Relaxed structures: Fm-3m Pt(100) on R-3m RbDyO2(10-11)

12 cells of Pt(100) on 4 of RbDyO2(10-11), with [011] along [2-31-1]; the film is strained by +0.6% and −2.8% in the plane and +1.8% along its normal. The learned potential PET-MAD placed the film on the substrate, for up to three pairs of terminations. DFT then relaxed up to 6 Å on each side of the interface, with the rest of the substrate held and the rest of the film rigid, and the same atoms of each slab alone.

The interface (Dy28O56Pt72Rb28), relaxed in r2SCAN+rVV10:
184
Lattice="-5.1997 -6.5528 0 8.6661 -6.5528 0 0 0 48" pbc="T T F"
Rb 3.471 -8.578 7.358
Rb 1.738 -2.025 7.358
O 1.795 -7.32 9.022
O 0.062 -0.767 9.022
O -1.79 -7.353 9.05
O 5.143 -7.353 9.05
Dy -0.003 -6.357 9.912
Dy 6.93 -6.357 9.912
Dy -3.462 -6.253 9.992
Dy 3.471 -6.253 9.992
O 3.442 -11.501 10.697
O -1.707 -4.966 10.711
O 5.225 -4.966 10.711
O 1.709 -4.948 10.697
Rb 1.724 -9.341 11.027
Rb -0.009 -2.788 11.027
Rb 5.206 -9.326 11.079
Rb 3.473 -2.773 11.079
O -3.468 -7.061 12.015
O 0.004 -7.086 11.98
O 3.465 -7.061 12.015
O 6.937 -7.086 11.98
Dy 3.457 -12.311 12.827
Dy -1.724 -5.76 12.832
Dy 1.724 -5.758 12.827
Dy 5.208 -5.76 12.832
O -3.467 -4.513 13.645
O 3.466 -4.513 13.645
O 1.733 -11.065 13.653
O 0 -4.512 13.653
Rb 0 -8.845 14.298
Rb 3.466 -8.845 14.298
Rb -1.733 -2.292 14.298
Rb 1.733 -2.292 14.298
O -1.733 -6.623 14.967
O 1.733 -6.623 14.967
O 5.2 -6.623 14.967
O 0 -0.07 14.967
Dy -3.466 -5.339 15.781
Dy 0 -5.339 15.781
Dy 3.466 -5.339 15.781
Dy 6.933 -5.339 15.781
O 3.466 -10.608 16.595
O -1.733 -4.056 16.595
O 1.733 -4.056 16.595
O 5.2 -4.056 16.595
Rb -1.733 -8.387 17.265
Rb 1.733 -8.387 17.265
Rb 5.2 -8.387 17.265
Rb 0 -1.834 17.265
O -3.466 -6.165 17.934
O 0 -6.165 17.934
O 3.466 -6.165 17.934
O 6.933 -6.165 17.934
Dy 3.466 -11.434 18.748
Dy -1.733 -4.881 18.748
Dy 1.733 -4.881 18.748
Dy 5.2 -4.881 18.748
O 1.733 -10.15 19.562
O 5.2 -10.15 19.562
O 0 -3.597 19.562
O 3.466 -3.597 19.562
Rb 0 -7.928 20.231
Rb 3.466 -7.928 20.231
Rb 6.933 -7.928 20.231
Rb 1.733 -1.375 20.231
O 3.466 -12.259 20.901
O -1.733 -5.706 20.901
O 1.733 -5.706 20.901
O 5.2 -5.706 20.901
Dy 1.733 -10.975 21.715
Dy -3.466 -4.423 21.715
Dy 0 -4.423 21.715
Dy 3.466 -4.423 21.715
O 0 -9.692 22.529
O 3.466 -9.692 22.529
O -1.733 -3.139 22.529
O 1.733 -3.139 22.529
Rb -1.733 -7.47 23.198
Rb 1.733 -7.47 23.198
Rb 5.2 -7.47 23.198
Rb 0 -0.917 23.198
O 0.002 -5.276 23.845
O 3.473 -5.265 23.846
O -3.471 -5.269 23.856
O 6.948 -5.257 23.853
Dy 3.476 -10.537 24.691
Dy -1.729 -4.012 24.683
Dy 1.736 -4.005 24.685
Dy 5.208 -4.005 24.693
O 1.74 -9.31 25.566
O 5.225 -9.279 25.579
O 0.01 -2.783 25.562
O 3.456 -2.763 25.626
Rb -3.629 -7.095 26.129
Rb 3.335 -7.104 26.07
Rb 7.093 -7.062 26.137
Rb 0.134 -7.109 26.182
O 1.724 -4.91 26.731
O 5.242 -4.864 26.746
O 3.508 -11.371 26.782
O -1.746 -4.867 26.768
Dy 1.768 -10.165 27.691
Dy 5.22 -10.2 27.662
Dy 3.443 -3.776 27.667
Dy -0.002 -3.669 27.658
O 3.513 -8.9 28.33
O -1.616 -2.255 28.317
O -0.055 -9.029 28.408
Rb 5.159 -6.856 28.418
Rb -1.813 -6.923 28.468
O 1.747 -2.586 28.491
Pt -1.103 -2.003 30.337
Pt -0.001 -9.424 30.435
Pt 3.617 -9.062 30.396
Pt 1.353 -3.378 30.395
Pt 2.06 -11.198 30.585
Pt -2.774 -4.073 30.637
Pt 1.691 -7.114 30.72
Pt -4.458 -6.219 30.745
Pt -0.446 -5.456 30.744
Pt 3.479 -4.994 30.711
Pt -2.216 -7.784 31.049
Pt 5.614 -6.668 31.062
Pt 4.008 -10.716 32.626
Pt 1.905 -9.088 32.599
Pt 1.471 -5.149 32.63
Pt -0.723 -3.572 32.624
Pt 5.739 -8.657 32.693
Pt -0.195 -7.436 32.718
Pt 3.581 -6.957 32.707
Pt 5.398 -4.605 32.705
Pt 0.945 -1.526 32.702
Pt 7.562 -6.398 32.765
Pt -2.447 -5.78 32.752
Pt 3.212 -3.12 32.781
Pt 2.119 -10.983 34.689
Pt -0.024 -9.342 34.72
Pt 3.827 -8.83 34.703
Pt -2.214 -7.714 34.694
Pt 1.681 -7.152 34.678
Pt 5.565 -6.635 34.667
Pt -4.397 -6.085 34.697
Pt -0.472 -5.508 34.687
Pt 3.416 -4.995 34.696
Pt -2.662 -3.91 34.7
Pt 1.237 -3.357 34.718
Pt -0.942 -1.745 34.707
Pt 4.062 -10.726 36.687
Pt 1.895 -9.088 36.687
Pt 5.795 -8.542 36.687
Pt -0.271 -7.45 36.687
Pt 3.629 -6.904 36.687
Pt 7.528 -6.358 36.687
Pt -2.438 -5.812 36.687
Pt 1.462 -5.266 36.687
Pt 5.362 -4.72 36.687
Pt -0.704 -3.627 36.687
Pt 3.195 -3.081 36.687
Pt 1.029 -1.443 36.687
Pt 2.111 -10.999 38.681
Pt -0.055 -9.361 38.681
Pt 3.845 -8.815 38.681
Pt -2.222 -7.723 38.681
Pt 1.678 -7.177 38.681
Pt 5.578 -6.631 38.681
Pt -4.388 -6.085 38.681
Pt -0.489 -5.539 38.681
Pt 3.411 -4.992 38.681
Pt -2.655 -3.9 38.681
Pt 1.245 -3.354 38.681
Pt -0.922 -1.716 38.681
Pt 4.061 -10.726 40.626
Pt 1.894 -9.087 40.626
Pt 5.794 -8.541 40.626
Pt -0.272 -7.449 40.626
Pt 3.627 -6.903 40.626
Pt 7.527 -6.357 40.626
Pt -2.439 -5.811 40.626
Pt 1.461 -5.265 40.626
Pt 5.361 -4.719 40.626
Pt -0.706 -3.627 40.626
Pt 3.194 -3.081 40.626
Pt 1.028 -1.442 40.626

The strained slab of Fm-3m Pt(100) alone (Pt72), relaxed in r2SCAN+rVV10:
72
Lattice="-5.1997 -6.5528 0 8.6661 -6.5528 0 0 0 23.04" pbc="T T F"
Pt 2.157 -11.036 6.588
Pt -0.008 -9.396 6.588
Pt 3.891 -8.852 6.588
Pt -2.175 -7.758 6.588
Pt 1.725 -7.212 6.588
Pt 5.623 -6.666 6.588
Pt -4.342 -6.12 6.588
Pt -0.442 -5.574 6.588
Pt 3.458 -5.027 6.588
Pt -2.608 -3.936 6.588
Pt 1.291 -3.389 6.588
Pt -0.876 -1.751 6.588
Pt 4.107 -10.762 8.541
Pt 1.941 -9.124 8.541
Pt 5.84 -8.578 8.541
Pt -0.225 -7.485 8.541
Pt 3.674 -6.939 8.541
Pt 7.573 -6.393 8.541
Pt -2.392 -5.847 8.541
Pt 1.508 -5.301 8.541
Pt 5.407 -4.755 8.541
Pt -0.659 -3.663 8.541
Pt 3.241 -3.116 8.541
Pt 1.074 -1.478 8.541
Pt 2.157 -11.035 10.522
Pt -0.009 -9.396 10.522
Pt 3.89 -8.851 10.522
Pt -2.176 -7.758 10.522
Pt 1.724 -7.212 10.522
Pt 5.623 -6.666 10.522
Pt -4.342 -6.12 10.522
Pt -0.442 -5.574 10.522
Pt 3.457 -5.028 10.522
Pt -2.609 -3.936 10.522
Pt 1.29 -3.39 10.522
Pt -0.876 -1.752 10.522
Pt 4.107 -10.762 12.514
Pt 1.941 -9.123 12.514
Pt 5.84 -8.577 12.514
Pt -0.226 -7.485 12.514
Pt 3.674 -6.939 12.514
Pt 7.574 -6.393 12.514
Pt -2.392 -5.847 12.514
Pt 1.507 -5.301 12.514
Pt 5.407 -4.755 12.514
Pt -0.659 -3.663 12.514
Pt 3.241 -3.117 12.514
Pt 1.074 -1.478 12.514
Pt 2.157 -11.035 14.507
Pt -0.01 -9.396 14.507
Pt 3.89 -8.85 14.507
Pt -2.177 -7.758 14.507
Pt 1.723 -7.212 14.507
Pt 5.623 -6.666 14.507
Pt -4.343 -6.12 14.507
Pt -0.443 -5.574 14.507
Pt 3.457 -5.028 14.507
Pt -2.61 -3.936 14.507
Pt 1.29 -3.39 14.507
Pt -0.877 -1.752 14.507
Pt 4.106 -10.761 16.453
Pt 1.939 -9.123 16.453
Pt 5.839 -8.577 16.453
Pt -0.227 -7.484 16.453
Pt 3.673 -6.939 16.453
Pt 7.572 -6.392 16.453
Pt -2.394 -5.846 16.453
Pt 1.506 -5.3 16.453
Pt 5.406 -4.754 16.453
Pt -0.66 -3.662 16.453
Pt 3.239 -3.116 16.453
Pt 1.073 -1.478 16.453
